Relaxed structures from a DFT study of Te on Ge's site at the coherent twin boundary on (111) in Ge (Fd-3m)

They can include metastable forms, forms that only their symmetry keeps from distorting, and reference structures, such as a clean host or a free molecule. Many lattices were held, and may come from another functional. Learned potentials proposed many of the starting structures, and made any amorphous part.

A periodic cell with the fault and a point defect at one site (239 Ge and 1 Te atoms), relaxed in r2SCAN:
240
Lattice="12.0491 -6.9566 0 0 13.9131 0 0 0 32.8123" pbc="T T T"
Ge 4.018 0 -0.003
Ge 2.009 3.48 -0.003
Ge 9.997 -3.454 2.393
Ge 8.03 0.007 2.446
Ge 12.043 -0.006 2.446
Ge 6.066 3.502 2.393
Ge 10.048 3.476 2.446
Ge 4.022 6.951 2.446
Ge 8.034 6.964 2.446
Ge 2.007 10.384 2.393
Ge 6.016 10.432 2.446
Ge 4.018 -0.002 2.461
Ge 2.008 3.48 2.461
Ge 12.047 6.955 2.459
Ge 11.995 -4.607 3.207
Ge 4.07 2.35 3.208
Ge 2.008 12.69 3.207
Ge 8.026 -4.632 3.262
Ge 6.028 -1.162 3.264
Ge 10.032 -1.157 3.262
Ge 8.04 2.325 3.261
Ge 2.009 5.801 3.264
Ge 6.034 5.799 3.261
Ge 10.038 5.795 3.264
Ge 0.002 9.266 3.262
Ge 4.014 9.266 3.262
Ge 11.768 -4.478 5.654
Ge 6.028 -1.163 5.721
Ge 10.015 -1.144 5.721
Te 2.007 1.158 5.719
Ge 8.059 2.33 5.721
Ge 12.044 2.288 5.722
Ge 4.294 2.478 5.656
Ge 2.008 5.8 5.721
Ge 6.049 5.813 5.721
Ge 10.038 5.794 5.721
Ge 4.018 9.244 5.721
Ge 8.004 9.285 5.722
Ge 2.007 12.429 5.654
Ge 8.03 -2.319 6.564
Ge 12.028 -2.243 6.602
Ge 6.101 1.139 6.603
Ge 10.038 1.157 6.556
Ge 8.037 4.639 6.564
Ge 11.993 4.58 6.603
Ge 4.038 4.713 6.602
Ge 2.007 8.112 6.564
Ge 6.022 8.113 6.556
Ge 9.963 8.094 6.603
Ge 4.072 11.536 6.602
Ge 2.007 1.157 8.802
Ge 8.031 -2.321 9.043
Ge 10.039 1.157 9.036
Ge 8.032 4.636 9.043
Ge 2.007 8.113 9.043
Ge 6.023 8.114 9.036
Ge 10.047 -5.786 9.073
Ge 12.04 -2.333 9.073
Ge 6.017 1.17 9.073
Ge 4.024 4.624 9.073
Ge 0.013 11.592 9.073
Ge 4.001 11.591 9.073
Ge 2.006 -1.1 9.841
Ge 0.051 2.286 9.841
Ge 3.962 2.286 9.84
Ge 6.022 -1.162 9.862
Ge 10.035 -1.159 9.864
Ge 8.036 2.318 9.865
Ge 12.046 2.311 9.864
Ge 2.006 5.794 9.862
Ge 6.027 5.798 9.865
Ge 10.039 5.795 9.863
Ge 4.015 9.268 9.864
Ge 8.026 9.274 9.864
Ge 8.03 -4.636 12.321
Ge 12.044 -4.636 12.301
Ge 6.022 -1.159 12.319
Ge 10.037 -1.161 12.321
Ge 4.02 2.32 12.3
Ge 8.034 2.321 12.321
Ge 2.008 5.792 12.319
Ge 6.028 5.795 12.321
Ge 10.044 5.797 12.319
Ge 0.002 9.27 12.321
Ge 4.014 9.271 12.321
Ge 2.008 12.746 12.301
Ge 10.042 -3.481 13.135
Ge 0.007 0.003 13.124
Ge 4.009 0.002 13.124
Ge 8.03 0 13.134
Ge 2.007 3.468 13.124
Ge 6.021 3.475 13.135
Ge 10.043 3.477 13.134
Ge -0.001 6.952 13.134
Ge 4.016 6.952 13.134
Ge 8.034 6.956 13.134
Ge 2.007 10.435 13.135
Ge 6.021 10.434 13.134
Ge 6.023 -3.478 15.591
Ge 10.037 -3.477 15.591
Ge 0 -0.001 15.582
Ge 4.017 -0.001 15.582
Ge 8.032 0 15.591
Ge 2.009 3.478 15.582
Ge 6.029 3.48 15.591
Ge 10.043 3.478 15.591
Ge 0 6.954 15.591
Ge 4.017 6.954 15.591
Ge 8.034 6.957 15.591
Ge 2.008 10.429 15.591
Ge 10.043 -5.797 16.404
Ge 8.03 -2.319 16.41
Ge 2.008 1.158 16.4
Ge 6.023 1.159 16.404
Ge 10.041 1.158 16.406
Ge 0 4.634 16.404
Ge 4.016 4.634 16.404
Ge 8.035 4.638 16.41
Ge 2.008 8.112 16.41
Ge 6.024 8.115 16.406
Ge 0.002 11.594 16.404
Ge 4.014 11.594 16.404
Ge 10.042 -5.797 18.861
Ge 4.017 -2.318 18.861
Ge 8.031 -2.317 18.865
Ge 2.009 1.16 18.858
Ge 6.025 1.159 18.861
Ge 10.042 1.16 18.863
Ge 0.001 4.638 18.861
Ge 4.017 4.638 18.861
Ge 8.036 4.639 18.865
Ge 2.009 8.113 18.865
Ge 6.025 8.116 18.863
Ge 0.001 11.595 18.861
Ge 8.034 -4.638 19.678
Ge 2.008 -1.159 19.676
Ge 6.023 -1.159 19.681
Ge 10.041 -1.16 19.678
Ge 0 2.319 19.676
Ge 4.017 2.319 19.676
Ge 8.032 2.319 19.678
Ge 2.008 5.795 19.681
Ge 6.025 5.796 19.678
Ge 10.043 5.798 19.681
Ge 0.001 9.276 19.678
Ge 4.016 9.276 19.678
Ge 8.035 -4.636 22.132
Ge 2.01 -1.157 22.13
Ge 6.025 -1.157 22.134
Ge 10.043 -1.158 22.132
Ge 0.002 2.321 22.13
Ge 4.018 2.321 22.13
Ge 8.034 2.321 22.132
Ge 2.01 5.798 22.134
Ge 6.026 5.799 22.132
Ge 10.044 5.8 22.134
Ge 0.002 9.278 22.132
Ge 4.018 9.278 22.132
Ge 6.026 -3.477 22.951
Ge 10.043 -3.477 22.953
Ge 0.003 0.002 22.951
Ge 4.016 0.002 22.951
Ge 8.034 0.001 22.952
Ge 2.009 3.478 22.951
Ge 6.025 3.479 22.952
Ge 10.042 3.479 22.952
Ge 0.001 6.958 22.951
Ge 4.018 6.958 22.952
Ge 8.033 6.958 22.952
Ge 2.009 10.437 22.953
Ge 6.026 -3.477 25.428
Ge 10.043 -3.477 25.431
Ge 0.004 0.004 25.427
Ge 4.015 0.004 25.427
Ge 8.034 0.002 25.429
Ge 2.009 3.477 25.427
Ge 6.025 3.48 25.43
Ge 10.042 3.48 25.429
Ge 0.001 6.959 25.428
Ge 4.018 6.959 25.429
Ge 8.033 6.959 25.429
Ge 2.009 10.438 25.431
Ge 6.024 -1.155 26.243
Ge 2.01 5.797 26.243
Ge 10.045 5.801 26.243
Ge 8.035 -4.636 26.25
Ge 2.01 -1.156 26.252
Ge 10.043 -1.157 26.25
Ge 0.003 2.321 26.252
Ge 4.018 2.321 26.252
Ge 8.035 2.321 26.25
Ge 6.026 5.8 26.25
Ge 0.002 9.278 26.25
Ge 4.019 9.278 26.25
Ge 8.033 -4.636 28.704
Ge 2.009 -1.157 28.707
Ge 6.02 -1.155 28.694
Ge 10.041 -1.158 28.705
Ge 0.002 2.32 28.707
Ge 4.016 2.32 28.707
Ge 8.033 2.321 28.705
Ge 2.009 5.792 28.694
Ge 6.025 5.799 28.705
Ge 10.047 5.802 28.694
Ge 0.001 9.277 28.704
Ge 4.017 9.277 28.705
Ge 10.043 -5.796 29.52
Ge 4.018 -2.316 29.52
Ge 8.026 -2.312 29.508
Ge 2.01 1.161 29.529
Ge 6.025 1.16 29.52
Ge 10.042 1.162 29.522
Ge 0.003 4.64 29.52
Ge 4.016 4.639 29.52
Ge 8.043 4.645 29.508
Ge 2.01 8.108 29.508
Ge 6.026 8.118 29.522
Ge 0.001 11.597 29.52
Ge 10.042 -5.795 31.978
Ge 4.015 -2.318 31.978
Ge 8.016 -2.308 31.96
Ge 2.009 1.16 31.989
Ge 6.024 1.161 31.978
Ge 10.041 1.16 31.98
Ge -0.001 4.637 31.978
Ge 4.017 4.637 31.978
Ge 8.05 4.648 31.96
Ge 2.008 8.097 31.96
Ge 6.025 8.117 31.98
Ge 0.002 11.595 31.978
Ge 6.022 -3.477 32.798
Ge 10.02 -3.465 32.76
Ge 0 0.001 32.807
Ge 8.031 0.004 32.798
Ge 6.046 3.491 32.761
Ge 10.045 3.48 32.798
Ge -0.001 6.954 32.798
Ge 4.019 6.954 32.798
Ge 8.036 6.96 32.798
Ge 2.009 10.411 32.76

A periodic cell with the fault and a point defect at one site (239 Ge and 1 Te atoms), relaxed in r2SCAN:
240
Lattice="12.0491 -6.9566 0 0 13.9131 0 0 0 32.8123" pbc="T T T"
Ge 6.024 -3.469 2.433
Ge 10.031 -3.467 2.428
Ge 4.046 0.048 2.44
Ge 8.033 0.006 2.445
Ge 2.064 3.48 2.44
Ge 6.026 3.479 2.433
Ge 10.043 3.473 2.439
Ge 0.007 6.952 2.433
Ge 4.022 6.954 2.445
Ge 8.029 6.961 2.44
Ge 12.039 6.951 2.441
Ge 2.012 10.421 2.428
Ge 2.036 -1.149 3.191
Ge 0.022 2.337 3.191
Ge 8.024 -4.633 3.253
Ge 6.026 -1.156 3.263
Ge 10.045 -1.153 3.258
Ge 4.053 2.34 3.34
Ge 8.033 2.327 3.263
Ge 2.012 5.796 3.263
Ge 6.031 5.794 3.263
Ge 10.033 5.793 3.26
Ge 0 9.266 3.253
Ge 4.024 9.275 3.258
Ge 11.797 -4.482 5.622
Ge 2.017 12.458 5.622
Ge 10.018 -1.165 5.717
Ge 6.048 -1.108 5.721
Ge 12.013 2.228 5.706
Ge 8.022 2.315 5.719
Ge 2.064 5.792 5.721
Ge 6.015 5.79 5.719
Ge 10.039 5.796 5.715
Ge 4 9.259 5.717
Ge 7.936 9.29 5.706
Ge 3.806 2.198 5.798
Ge 8.018 -2.319 6.543
Ge 10.005 1.134 6.544
Ge 5.972 1.225 6.502
Ge 12.001 4.525 6.526
Ge 4.046 4.56 6.502
Ge 8.029 4.636 6.53
Ge 2.001 8.104 6.543
Ge 5.984 8.098 6.544
Ge 9.919 8.131 6.526
Ge 4.093 -2.343 6.562
Ge 0.017 4.717 6.562
Te 1.229 0.71 6.903
Ge 10.044 -5.792 9.007
Ge 4.034 -2.316 9.041
Ge 8.038 -2.314 9.02
Ge 6.063 1.157 8.979
Ge 10.052 1.161 9.021
Ge 8.037 4.641 9.009
Ge 0.011 4.652 9.041
Ge 4.034 4.672 8.979
Ge 2.014 8.119 9.02
Ge 6.031 8.126 9.021
Ge 0.005 11.595 9.007
Ge 2.039 1.178 9.341
Ge 8.039 -4.63 9.845
Ge 10.041 -1.154 9.85
Ge 6.039 -1.144 9.847
Ge 8.045 2.323 9.838
Ge 4.114 2.376 9.85
Ge 2.028 5.803 9.847
Ge 6.034 5.807 9.838
Ge 10.046 5.8 9.828
Ge 0.009 9.278 9.845
Ge 4.021 9.274 9.85
Ge 12.005 -4.608 9.913
Ge 2.012 12.702 9.913
Ge 8.031 -4.634 12.303
Ge 6.033 -1.155 12.303
Ge 10.043 -1.156 12.307
Ge 4.031 2.328 12.314
Ge 8.037 2.324 12.296
Ge 2.016 5.802 12.302
Ge 6.031 5.799 12.296
Ge 10.046 5.8 12.29
Ge 0.001 9.272 12.302
Ge 4.02 9.276 12.307
Ge 12.03 -4.62 12.359
Ge 2.013 12.729 12.359
Ge 6.025 -3.474 13.122
Ge 4.026 0.003 13.126
Ge 8.037 0.008 13.123
Ge 2.015 3.486 13.126
Ge 6.037 3.486 13.131
Ge 10.044 3.482 13.116
Ge 0.004 6.956 13.122
Ge 4.025 6.957 13.123
Ge 8.037 6.958 13.117
Ge 12.046 6.955 13.131
Ge 10.019 -3.466 13.15
Ge 2.008 10.41 13.15
Ge 6.027 -3.475 15.581
Ge 10.035 -3.471 15.601
Ge 0 0 15.588
Ge 4.022 0.004 15.584
Ge 8.037 0.004 15.581
Ge 2.014 3.481 15.584
Ge 6.033 3.483 15.587
Ge 10.045 3.482 15.577
Ge 0.004 6.957 15.58
Ge 4.022 6.958 15.581
Ge 8.038 6.958 15.577
Ge 2.011 10.426 15.601
Ge 10.041 -5.796 16.404
Ge 4.019 -2.317 16.401
Ge 8.028 -2.311 16.409
Ge 2.011 1.161 16.399
Ge 6.029 1.163 16.401
Ge 10.045 1.163 16.397
Ge 0.003 4.64 16.401
Ge 4.022 4.64 16.401
Ge 8.04 4.642 16.401
Ge 2.012 8.108 16.409
Ge 6.029 8.118 16.397
Ge 0.001 11.594 16.403
Ge 10.044 -5.795 18.86
Ge 4.022 -2.316 18.858
Ge 8.034 -2.313 18.863
Ge 2.013 1.162 18.856
Ge 6.03 1.163 18.859
Ge 10.046 1.163 18.855
Ge 0.005 4.64 18.858
Ge 4.022 4.64 18.858
Ge 8.039 4.641 18.859
Ge 2.014 8.113 18.863
Ge 6.03 8.118 18.855
Ge 0.004 11.596 18.86
Ge 8.036 -4.635 19.675
Ge 2.012 -1.158 19.673
Ge 6.026 -1.155 19.679
Ge 10.045 -1.157 19.673
Ge 0.004 2.321 19.673
Ge 4.02 2.321 19.674
Ge 8.038 2.322 19.674
Ge 2.013 5.796 19.679
Ge 6.03 5.8 19.674
Ge 10.045 5.799 19.677
Ge 0.004 9.276 19.675
Ge 4.021 9.277 19.674
Ge 8.039 -4.635 22.129
Ge 2.015 -1.157 22.128
Ge 6.03 -1.155 22.132
Ge 10.047 -1.156 22.128
Ge 0.006 2.322 22.127
Ge 4.023 2.321 22.128
Ge 8.04 2.322 22.128
Ge 2.015 5.798 22.132
Ge 6.031 5.8 22.128
Ge 10.048 5.8 22.131
Ge 0.006 9.278 22.129
Ge 4.023 9.278 22.128
Ge 6.03 -3.476 22.95
Ge 10.046 -3.476 22.949
Ge 0.006 0.003 22.947
Ge 8.038 0.002 22.949
Ge 6.03 3.481 22.949
Ge 10.047 3.48 22.95
Ge 0.006 6.958 22.95
Ge 4.022 6.959 22.949
Ge 8.038 6.959 22.95
Ge 2.014 10.437 22.949
Ge 4.021 0.003 22.951
Ge 2.014 3.479 22.95
Ge 6.03 -3.476 25.427
Ge 10.047 -3.476 25.427
Ge 0.008 0.003 25.424
Ge 4.022 0.003 25.428
Ge 8.039 0.003 25.427
Ge 2.014 3.479 25.427
Ge 6.031 3.481 25.427
Ge 10.048 3.481 25.427
Ge 0.006 6.959 25.427
Ge 4.023 6.959 25.427
Ge 8.039 6.959 25.427
Ge 2.014 10.437 25.427
Ge 8.04 -4.635 26.248
Ge 2.015 -1.157 26.247
Ge 6.031 -1.156 26.246
Ge 10.048 -1.157 26.248
Ge 0.007 2.321 26.247
Ge 4.024 2.322 26.249
Ge 8.04 2.322 26.247
Ge 2.015 5.799 26.246
Ge 6.032 5.8 26.247
Ge 10.05 5.801 26.243
Ge 0.007 9.278 26.248
Ge 4.023 9.278 26.248
Ge 8.039 -4.635 28.703
Ge 2.014 -1.156 28.702
Ge 6.029 -1.155 28.7
Ge 10.047 -1.157 28.703
Ge 0.007 2.321 28.702
Ge 4.023 2.322 28.704
Ge 8.04 2.323 28.701
Ge 2.015 5.798 28.7
Ge 6.032 5.8 28.701
Ge 10.05 5.802 28.696
Ge 0.006 9.278 28.703
Ge 4.022 9.279 28.703
Ge 10.048 -5.794 29.518
Ge 4.022 -2.314 29.518
Ge 8.038 -2.314 29.516
Ge 2.015 1.163 29.52
Ge 6.033 1.164 29.518
Ge 10.047 1.163 29.519
Ge 0.007 4.64 29.518
Ge 4.025 4.642 29.518
Ge 8.044 4.644 29.513
Ge 2.015 8.117 29.516
Ge 6.031 8.119 29.519
Ge 0.007 11.598 29.518
Ge 10.046 -5.795 31.976
Ge 4.02 -2.311 31.975
Ge 8.033 -2.311 31.972
Ge 2.019 1.165 31.979
Ge 6.033 1.168 31.974
Ge 10.047 1.162 31.977
Ge 0.009 4.637 31.975
Ge 4.028 4.641 31.974
Ge 8.043 4.643 31.968
Ge 2.016 8.112 31.972
Ge 6.03 8.119 31.977
Ge 0.005 11.597 31.976
Ge 6.026 -3.472 32.789
Ge 10.041 -3.472 32.783
Ge 0.01 0.005 32.793
Ge 4.028 0.009 32.796
Ge 8.038 0.006 32.797
Ge 2.022 3.484 32.796
Ge 6.041 3.487 32.791
Ge 10.047 3.482 32.794
Ge 0.006 6.955 32.789
Ge 4.024 6.958 32.797
Ge 8.039 6.959 32.794
Ge 2.014 10.432 32.783

A periodic cell with the fault and a point defect at one site (239 Ge and 1 Te atoms), relaxed in r2SCAN:
240
Lattice="12.0491 -6.9566 0 0 13.9131 0 0 0 32.8123" pbc="T T T"
Ge 10.022 -3.473 2.435
Ge 4.014 -0.014 2.432
Ge 8.03 0.008 2.445
Ge 12.047 -0.004 2.442
Ge 1.995 3.482 2.432
Ge 6.016 3.473 2.388
Ge 10.024 3.464 2.444
Ge 4.023 6.949 2.445
Ge 8.013 6.948 2.444
Ge 12.029 6.945 2.441
Ge 2.004 10.415 2.435
Ge 6.021 10.435 2.442
Ge 12.034 -4.639 3.23
Ge 4.002 2.31 3.2
Ge 2 12.741 3.23
Ge 6.026 -1.163 3.26
Ge 10.038 -1.157 3.261
Ge 8.008 2.324 3.277
Ge 12.042 2.316 3.259
Ge 2.007 5.799 3.261
Ge 6.017 5.773 3.277
Ge 10.023 5.786 3.257
Ge 4.017 9.27 3.261
Ge 8.027 9.27 3.259
Ge 4.969 2.868 5.349
Ge 8.043 -4.605 5.716
Ge 11.892 -4.585 5.683
Ge 6.03 -1.181 5.718
Ge 10.041 -1.143 5.717
Ge 8.072 2.279 5.741
Ge 1.993 5.811 5.718
Ge 6.011 5.849 5.741
Ge 10.005 5.776 5.713
Ge 0.034 9.267 5.716
Ge 4.032 9.265 5.717
Ge 1.976 12.59 5.683
Ge 8.048 -2.307 6.546
Te 2.149 1.24 6.481
Ge 10.1 1.161 6.548
Ge 7.995 4.615 6.533
Ge 2.027 8.122 6.546
Ge 6.057 8.165 6.548
Ge 12.036 -2.293 6.555
Ge 6.076 1.106 6.581
Ge 11.99 4.609 6.564
Ge 3.997 4.707 6.581
Ge 9.988 8.078 6.564
Ge 4.033 11.568 6.554
Ge 8.036 -2.317 9.026
Ge 6.043 1.151 9.046
Ge 10.056 1.155 9.024
Ge 8.027 4.634 9.015
Ge 12.032 4.625 9.038
Ge 0 4.651 9.032
Ge 4.019 4.655 9.046
Ge 2.013 8.116 9.026
Ge 6.029 8.129 9.024
Ge 10.023 8.106 9.038
Ge 4.029 11.585 9.032
Ge 1.99 1.148 9.184
Ge 8.026 -4.631 9.862
Ge 12.007 -4.618 9.865
Ge 6.029 -1.162 9.863
Ge 10.037 -1.156 9.859
Ge 4.04 2.331 9.857
Ge 8.048 2.32 9.854
Ge 2.009 5.801 9.863
Ge 6.033 5.808 9.854
Ge 10.028 5.789 9.859
Ge 0.004 9.264 9.862
Ge 4.018 9.269 9.859
Ge 2.005 12.705 9.865
Ge 8.037 -4.636 12.316
Ge 12.047 -4.635 12.324
Ge 6.028 -1.167 12.316
Ge 10.042 -1.157 12.313
Ge 4.021 2.321 12.315
Ge 8.042 2.319 12.308
Ge 2.004 5.802 12.316
Ge 6.03 5.804 12.309
Ge 10.038 5.795 12.313
Ge 0.004 9.277 12.316
Ge 4.02 9.274 12.313
Ge 2.01 12.75 12.324
Ge 10.038 -3.473 13.136
Ge 4.021 0 13.128
Ge 8.032 0.001 13.128
Ge 12.046 0.003 13.135
Ge 2.011 3.482 13.128
Ge 6.034 3.483 13.123
Ge 10.044 3.478 13.133
Ge 4.017 6.955 13.128
Ge 8.034 6.959 13.133
Ge 12.046 6.954 13.127
Ge 2.012 10.429 13.136
Ge 6.026 10.43 13.135
Ge 10.043 -3.477 15.592
Ge 0.002 0.001 15.585
Ge 4.017 0 15.586
Ge 8.034 0.001 15.585
Ge 12.048 0.002 15.59
Ge 2.009 3.479 15.586
Ge 6.027 3.48 15.582
Ge 10.044 3.479 15.589
Ge 4.018 6.957 15.585
Ge 8.035 6.959 15.589
Ge 2.01 10.435 15.592
Ge 6.026 10.432 15.59
Ge 10.042 -5.797 16.405
Ge 4.018 -2.319 16.405
Ge 8.032 -2.318 16.405
Ge 2.009 1.16 16.403
Ge 6.026 1.161 16.401
Ge 10.04 1.16 16.406
Ge 0.001 4.639 16.405
Ge 4.018 4.638 16.401
Ge 8.034 4.639 16.402
Ge 2.009 8.115 16.405
Ge 6.025 8.114 16.406
Ge 0.001 11.595 16.405
Ge 10.042 -5.796 18.861
Ge 4.018 -2.318 18.86
Ge 8.033 -2.318 18.861
Ge 2.009 1.16 18.86
Ge 6.025 1.161 18.859
Ge 10.04 1.161 18.862
Ge 0.001 4.639 18.86
Ge 4.017 4.638 18.859
Ge 8.033 4.639 18.859
Ge 2.009 8.116 18.861
Ge 6.025 8.116 18.862
Ge 0.001 11.596 18.861
Ge 8.033 -4.637 19.675
Ge 2.009 -1.159 19.676
Ge 6.024 -1.158 19.676
Ge 10.041 -1.159 19.676
Ge 0 2.32 19.675
Ge 4.016 2.319 19.675
Ge 8.032 2.32 19.676
Ge 2.009 5.797 19.676
Ge 6.024 5.796 19.676
Ge 10.041 5.797 19.677
Ge 0 9.276 19.675
Ge 4.016 9.276 19.676
Ge 8.034 -4.637 22.129
Ge 2.01 -1.159 22.129
Ge 6.025 -1.158 22.13
Ge 10.041 -1.159 22.13
Ge 0.001 2.321 22.129
Ge 4.017 2.32 22.13
Ge 8.032 2.32 22.13
Ge 2.009 5.797 22.13
Ge 6.025 5.797 22.13
Ge 10.041 5.798 22.13
Ge 0.001 9.277 22.129
Ge 4.016 9.276 22.13
Ge 6.024 -3.479 22.948
Ge 0.001 0.001 22.946
Ge 8.032 0 22.948
Ge 10.041 3.478 22.95
Ge -0.001 6.957 22.948
Ge 4.016 6.956 22.948
Ge 8.032 6.957 22.95
Ge 10.04 -3.478 22.95
Ge 4.016 0 22.95
Ge 2.008 3.478 22.95
Ge 6.023 3.478 22.951
Ge 2.007 10.435 22.95
Ge 10.039 -3.479 25.428
Ge 0.002 0.002 25.421
Ge 4.015 -0.001 25.427
Ge 8.03 0 25.424
Ge 12.046 0.001 25.425
Ge 2.007 3.478 25.427
Ge 6.023 3.478 25.428
Ge 10.04 3.478 25.426
Ge 4.015 6.955 25.424
Ge 8.031 6.957 25.426
Ge 2.007 10.434 25.428
Ge 6.023 10.432 25.425
Ge 8.032 -4.638 26.248
Ge 2.007 -1.159 26.247
Ge 6.024 -1.162 26.243
Ge 10.038 -1.158 26.245
Ge 0 2.319 26.247
Ge 4.015 2.319 26.249
Ge 8.032 2.318 26.247
Ge 2.005 5.799 26.243
Ge 6.023 5.798 26.247
Ge 10.045 5.8 26.238
Ge -0.001 9.276 26.248
Ge 4.016 9.273 26.245
Ge 12.047 -4.639 28.703
Ge 6.021 -1.164 28.696
Ge 10.035 -1.158 28.699
Ge 4.014 2.318 28.704
Ge 8.03 2.318 28.701
Ge 12.046 2.318 28.703
Ge 2.002 5.797 28.696
Ge 6.022 5.796 28.701
Ge 10.047 5.801 28.688
Ge 4.014 9.27 28.699
Ge 8.03 9.274 28.703
Ge 2.006 12.753 28.703
Ge 8.03 -2.319 29.518
Ge 12.043 -2.317 29.512
Ge 2.006 1.158 29.521
Ge 6.022 1.153 29.514
Ge 10.038 1.159 29.519
Ge 4.009 4.639 29.514
Ge 8.043 4.644 29.498
Ge 12.047 4.638 29.518
Ge 2.006 8.114 29.518
Ge 6.023 8.114 29.519
Ge 10.04 8.115 29.518
Ge 4.014 11.589 29.512
Ge 8.047 4.646 31.945
Ge 8.029 -2.317 31.976
Ge 12.048 -2.314 31.968
Ge 2.008 1.159 31.981
Ge 6.025 1.163 31.967
Ge 10.037 1.16 31.978
Ge 4.019 4.637 31.967
Ge 12.047 4.635 31.977
Ge 2.008 8.112 31.976
Ge 6.023 8.112 31.978
Ge 10.037 8.116 31.977
Ge 4.02 11.59 31.968
Ge 6.049 3.492 32.749
Ge 10.042 -3.475 32.787
Ge 4.019 -0.007 32.786
Ge 8.028 0.001 32.796
Ge 12.046 0.002 32.794
Ge 2.003 3.484 32.786
Ge 10.038 3.479 32.794
Ge 4.015 6.952 32.796
Ge 8.032 6.954 32.794
Ge 12.048 6.956 32.792
Ge 2.012 10.434 32.787
Ge 6.025 10.431 32.794
